Relaxed point defects in Rb3InAs2 (Ibam)

Each is one defect in a periodic cell, named by the atoms that it adds and removes. Nearby atoms may have rearranged, and its site needn't be the most stable one. Unless it was free, the lattice is the bulk crystal's, which may come from another functional.

Ge in place of one As atom (As31GeIn16Rb48, charge -1), relaxed in r2SCAN+rVV10:
96
Lattice="16.1554 0 0 8.0777 0 -14.1139 8.0777 15.1634 0" pbc="T T T"
In 20.207 0.006 -12.351
In 16.159 7.572 -12.357
In 24.306 7.642 -12.388
Rb 24.234 15.125 -12.354
In 20.191 15.156 -12.353
Rb 8.081 0.007 -12.347
Rb 12.116 7.503 -12.333
Rb 20.208 7.588 -12.349
As 13.604 1.456 -10.589
As 21.681 1.472 -10.58
Rb 10.375 2.704 -10.59
Rb 18.454 2.705 -10.588
Rb 14.411 4.872 -10.582
Rb 22.486 4.906 -10.636
As 17.638 6.104 -10.59
As 14.677 9.036 -10.593
Rb 17.904 10.264 -10.587
Rb 25.97 10.283 -10.619
Rb 13.851 12.431 -10.595
Rb 21.94 12.431 -10.605
As 18.71 13.687 -10.587
As 26.8 13.708 -10.58
As 9.543 6.064 -10.543
As 22.727 9.033 -10.548
In 20.2 0.001 -8.82
Rb 12.102 7.583 -8.83
In 16.153 7.574 -8.826
Rb 20.188 7.55 -8.811
In 24.225 7.569 -8.828
Rb 16.155 15.161 -8.823
In 20.198 15.153 -8.826
Rb 24.234 15.162 -8.822
As 10.637 1.459 -7.065
As 18.714 1.459 -7.052
Rb 5.781 2.712 -7.069
Rb 9.819 4.871 -7.069
Rb 17.899 4.87 -7.052
As 14.668 6.1 -7.078
As 9.553 9.046 -7.054
As 17.631 9.045 -7.069
Rb 14.406 10.266 -7.052
Rb 22.485 10.267 -7.07
Rb 18.455 12.438 -7.052
Rb 26.531 12.439 -7.071
As 13.601 13.687 -7.059
As 21.679 13.687 -7.06
Rb 13.859 2.711 -7.047
As 22.745 6.101 -7.042
In 8.075 7.575 -5.296
Rb 12.108 7.557 -5.311
In 16.147 7.57 -5.293
Rb 20.179 7.594 -5.291
In 12.12 15.151 -5.291
Rb 16.157 15.155 -5.296
In 20.2 15.161 -5.298
Rb 24.234 15.153 -5.294
As 17.622 6.065 -3.58
As 14.647 9.031 -3.575
As 5.527 1.455 -3.53
As 13.603 1.47 -3.538
Rb 10.377 2.704 -3.533
Rb 18.454 2.703 -3.53
Rb 6.332 4.871 -3.543
Rb 14.41 4.906 -3.488
As 9.559 6.102 -3.534
As 22.755 9.035 -3.526
Rb 9.828 10.264 -3.531
Rb 17.891 10.283 -3.501
Rb 13.863 12.429 -3.514
Rb 21.93 12.429 -3.52
As 10.632 13.686 -3.529
As 18.722 13.707 -3.536
In 12.129 0.005 -1.766
Rb 16.158 0.017 -1.77
Rb 20.194 7.496 -1.787
In 8.082 7.568 -1.765
Rb 12.129 7.576 -1.773
Rb 16.157 15.134 -1.764
In 12.114 15.157 -1.765
In 16.228 7.639 -1.735
As 2.559 1.469 -0.002
As 10.628 1.457 -0.001
Rb 5.79 2.693 -0.001
Rb 13.855 2.712 -0.001
Rb 9.863 4.889 -0.002
Rb 17.85 4.883 0
As 6.624 6.08 -0.003
As 14.655 6.113 -0.003
As 9.55 9.048 -0.005
Ge 17.7 9.135 -0.005
Rb 6.253 10.238 -0.005
Rb 14.389 10.257 -0.008
Rb 10.365 12.437 -0.004
Rb 18.47 12.495 -0.004
As 13.584 13.694 -0.003
As 21.703 13.714 -0.002

Ge in place of one As atom (As31GeIn16Rb48, charge +1, atomic moments summing to 0.9 μB), relaxed in r2SCAN+rVV10:
96
Lattice="16.1554 0 0 8.0777 0 -14.1139 8.0777 15.1634 0" pbc="T T T"
In 24.139 7.518 -12.382
Rb 12.168 7.606 -12.352
Rb 20.155 7.562 -12.352
In 20.199 15.162 -12.352
Rb 16.157 0.008 -12.35
In 20.201 0.007 -12.343
In 16.156 7.586 -12.35
Rb 16.163 15.148 -12.344
As 9.55 6.13 -10.65
As 13.595 1.473 -10.591
As 21.681 1.461 -10.579
Rb 10.37 2.692 -10.59
Rb 18.451 2.698 -10.593
Rb 22.446 4.833 -10.573
Rb 14.423 4.861 -10.598
As 17.625 6.12 -10.569
As 14.674 9.045 -10.573
As 22.754 9.054 -10.635
Rb 17.891 10.309 -10.588
Rb 13.863 12.474 -10.585
Rb 21.948 12.483 -10.575
As 18.724 13.697 -10.584
As 26.793 13.703 -10.585
Rb 25.988 10.325 -10.521
In 24.25 7.591 -8.853
Rb 8.083 0 -8.82
In 12.121 0.008 -8.823
Rb 16.159 0.015 -8.823
In 20.196 0.002 -8.819
Rb 12.125 7.551 -8.821
In 16.153 7.588 -8.809
Rb 20.182 7.614 -8.836
As 10.643 1.477 -7.062
As 18.721 1.477 -7.056
Rb 5.794 2.701 -7.06
Rb 13.871 2.701 -7.057
Rb 17.9 4.869 -7.076
As 22.758 6.137 -7.107
As 9.56 9.049 -7.091
Rb 14.409 10.308 -7.082
Rb 18.45 12.481 -7.072
Rb 26.528 12.481 -7.052
As 13.6 13.699 -7.055
As 21.678 13.699 -7.065
Rb 9.82 4.868 -7.043
As 14.682 6.137 -7.013
As 17.637 9.051 -7.034
Rb 22.488 10.308 -7.044
In 4.043 0.006 -5.296
Rb 8.082 0.008 -5.295
In 12.119 0 -5.3
In 8.076 7.589 -5.314
Rb 12.104 7.622 -5.286
In 16.175 7.593 -5.27
Rb 20.202 7.563 -5.3
Rb 24.239 15.157 -5.298
Rb 14.37 4.833 -3.55
As 9.548 6.119 -3.555
Rb 17.909 10.328 -3.601
As 5.517 1.472 -3.529
As 13.604 1.461 -3.54
Rb 10.376 2.698 -3.529
Rb 18.45 2.692 -3.533
Rb 6.344 4.862 -3.527
As 17.63 6.131 -3.472
As 22.754 9.047 -3.549
As 14.676 9.054 -3.487
Rb 9.815 10.309 -3.53
Rb 13.873 12.486 -3.542
Rb 21.943 12.475 -3.531
As 10.646 13.696 -3.534
As 18.715 13.704 -3.533
Rb 8.08 0.019 -1.768
In 12.124 0.008 -1.775
In 8.079 7.584 -1.773
Rb 12.077 7.555 -1.77
Rb 20.249 7.603 -1.771
In 12.121 15.161 -1.766
Rb 24.241 15.158 -1.775
In 16.061 7.516 -1.741
As 2.558 1.454 -0.002
As 10.645 1.463 -0.002
Rb 5.78 2.703 -0.001
Rb 13.881 2.653 0
Rb 17.861 4.807 -0.004
Rb 9.83 4.86 -0.002
As 14.591 6.04 -0.004
As 6.602 6.121 -0.004
As 9.558 9.054 -0.005
Ge 17.616 9.075 -0.006
Rb 6.354 10.328 -0.004
Rb 14.294 10.303 -0.005
Rb 10.36 12.483 -0.004
Rb 18.465 12.549 -0.004
As 13.607 13.695 -0.003
As 21.684 13.715 -0.003

Ge in place of one As atom (As31GeIn16Rb48, atomic moments summing to 0.5 μB), relaxed in r2SCAN+rVV10:
96
Lattice="16.1554 0 0 8.0777 0 -14.1139 8.0777 15.1634 0" pbc="T T T"
Rb 13.868 2.71 -14.112
Rb 21.943 2.709 -14.112
In 16.157 7.584 -12.352
Rb 24.238 15.155 -12.35
Rb 8.088 0.001 -12.346
In 12.122 -0.001 -12.35
In 20.207 0.016 -12.344
Rb 12.126 7.597 -12.338
Rb 20.189 7.576 -12.347
In 24.239 7.597 -12.345
As 13.604 1.467 -10.589
As 21.685 1.475 -10.578
Rb 10.375 2.701 -10.586
Rb 18.453 2.711 -10.591
Rb 14.409 4.872 -10.586
Rb 22.477 4.878 -10.598
As 9.555 6.095 -10.579
As 17.632 6.114 -10.586
As 14.673 9.047 -10.585
As 22.735 9.055 -10.573
Rb 17.904 10.289 -10.582
Rb 13.87 12.459 -10.584
Rb 21.949 12.46 -10.578
As 18.72 13.696 -10.585
As 26.8 13.705 -10.587
Rb 25.981 10.298 -10.532
Rb 8.083 0.01 -8.821
In 12.122 0.003 -8.822
Rb 16.161 0.011 -8.822
In 20.199 0.007 -8.821
Rb 12.114 7.568 -8.818
In 16.153 7.58 -8.822
Rb 20.19 7.57 -8.821
In 24.231 7.582 -8.826
As 10.641 1.472 -7.06
As 18.719 1.474 -7.056
Rb 5.794 2.712 -7.058
Rb 13.871 2.712 -7.053
Rb 9.827 4.874 -7.057
Rb 17.904 4.877 -7.054
As 14.674 6.115 -7.056
As 22.751 6.116 -7.061
As 9.555 9.05 -7.058
As 17.632 9.052 -7.061
Rb 14.402 10.291 -7.062
Rb 22.482 10.29 -7.063
Rb 18.45 12.464 -7.064
Rb 26.528 12.464 -7.057
As 13.601 13.7 -7.058
As 21.68 13.699 -7.059
In 4.042 0.004 -5.294
Rb 8.083 -0.001 -5.294
In 12.122 0.007 -5.296
In 8.077 7.579 -5.296
Rb 12.109 7.582 -5.297
In 16.155 7.581 -5.293
Rb 20.19 7.588 -5.301
Rb 24.24 15.161 -5.295
Rb 17.899 10.303 -3.583
As 5.525 1.467 -3.528
As 13.607 1.476 -3.539
Rb 10.376 2.711 -3.53
Rb 18.457 2.704 -3.536
Rb 6.33 4.874 -3.537
Rb 14.403 4.878 -3.526
As 9.554 6.112 -3.532
As 17.636 6.099 -3.541
As 22.754 9.049 -3.533
As 14.656 9.056 -3.545
Rb 9.831 10.289 -3.531
Rb 13.874 12.464 -3.535
Rb 21.95 12.46 -3.526
As 10.641 13.696 -3.532
As 18.722 13.706 -3.53
Rb 8.081 0.009 -1.765
In 12.13 0.015 -1.772
Rb 16.165 0.018 -1.77
In 8.081 7.585 -1.767
Rb 12.108 7.562 -1.772
In 16.163 7.597 -1.774
Rb 20.204 7.592 -1.782
In 12.121 15.162 -1.767
As 2.567 1.463 -0.001
As 10.639 1.464 -0.001
Rb 17.853 4.839 -0.003
Rb 9.838 4.872 0.001
As 6.594 6.122 -0.003
As 14.653 6.117 -0.003
As 9.558 9.056 -0.002
Ge 17.655 9.086 -0.002
Rb 6.319 10.303 -0.003
Rb 14.358 10.265 -0.005
Rb 10.36 12.466 -0.004
Rb 18.474 12.51 -0.004
As 13.601 13.689 -0.002
As 21.691 13.721 -0.001

One In vacancy (As20In9Rb30, net moment 0.5 μB), relaxed in r2SCAN+rVV10:
59
Lattice="-4.0389 7.5817 10.5854 8.0777 0 -21.1708 -8.0777 -15.1634 -14.1139" pbc="T T T"
Rb -2.353 -12.479 -28.223
Rb -1.687 -10.225 -24.68
As 0.044 -7.518 -23.067
Rb -4.06 -7.56 -22.942
As -1.278 -8.768 -21.317
Rb -1.472 -4.983 -21.231
Rb 2.344 -2.724 -21.095
As 5.495 -1.481 -21.134
Rb -3.986 -7.605 -19.424
In 0.404 -7.322 -19.445
Rb -2.359 -2.822 -17.75
Rb -5.745 -12.431 -17.706
As -6.616 -9.049 -17.62
As -1.464 -6.177 -17.617
As 2.514 -1.458 -17.641
As 5.513 1.422 -17.606
Rb 1.66 -4.755 -17.256
Rb -4.026 -7.642 -15.872
Rb -0.015 -0.055 -15.861
In 4.001 -0.024 -15.848
Rb -6.482 -10.359 -14.109
As -6.555 -6.136 -14.1
Rb -1.758 -4.899 -14.11
As -2.602 -1.414 -14.072
As 2.488 1.416 -14.071
Rb 2.255 -2.653 -13.966
Rb -4.046 -7.655 -12.353
In -8.074 -7.588 -12.343
In 4.024 0.009 -12.323
Rb -0.217 0.287 -12.205
As -6.609 -9.129 -10.61
As -1.529 -6.151 -10.579
Rb -6.317 -4.8 -10.64
Rb -2.274 -2.721 -10.55
As 2.458 -1.389 -10.575
Rb 2.456 2.771 -10.555
In -8.053 -7.598 -8.861
Rb -4.069 -7.609 -8.826
Rb 0.046 0.066 -8.704
Rb -5.636 -2.602 -7.196
As -9.559 -9.067 -7.099
As -6.579 -6.102 -7.1
Rb -1.74 -4.905 -7.012
As -2.444 -1.532 -6.977
As 2.61 1.513 -7.048
Rb 1.657 4.885 -7.047
In -8.065 -7.611 -5.394
In -4.007 -0.049 -5.29
Rb 0.019 0.056 -5.244
Rb -6.427 -4.834 -3.815
As -9.561 -6.242 -3.551
Rb -2.322 -2.751 -3.522
As -5.517 -1.516 -3.506
As -2.575 1.455 -3.472
Rb -0.035 -0.08 -1.773
In -4.063 -0.027 -1.75
Rb -2.396 2.729 0.01
In -4.064 0.009 1.786
Rb -1.76 4.829 3.549
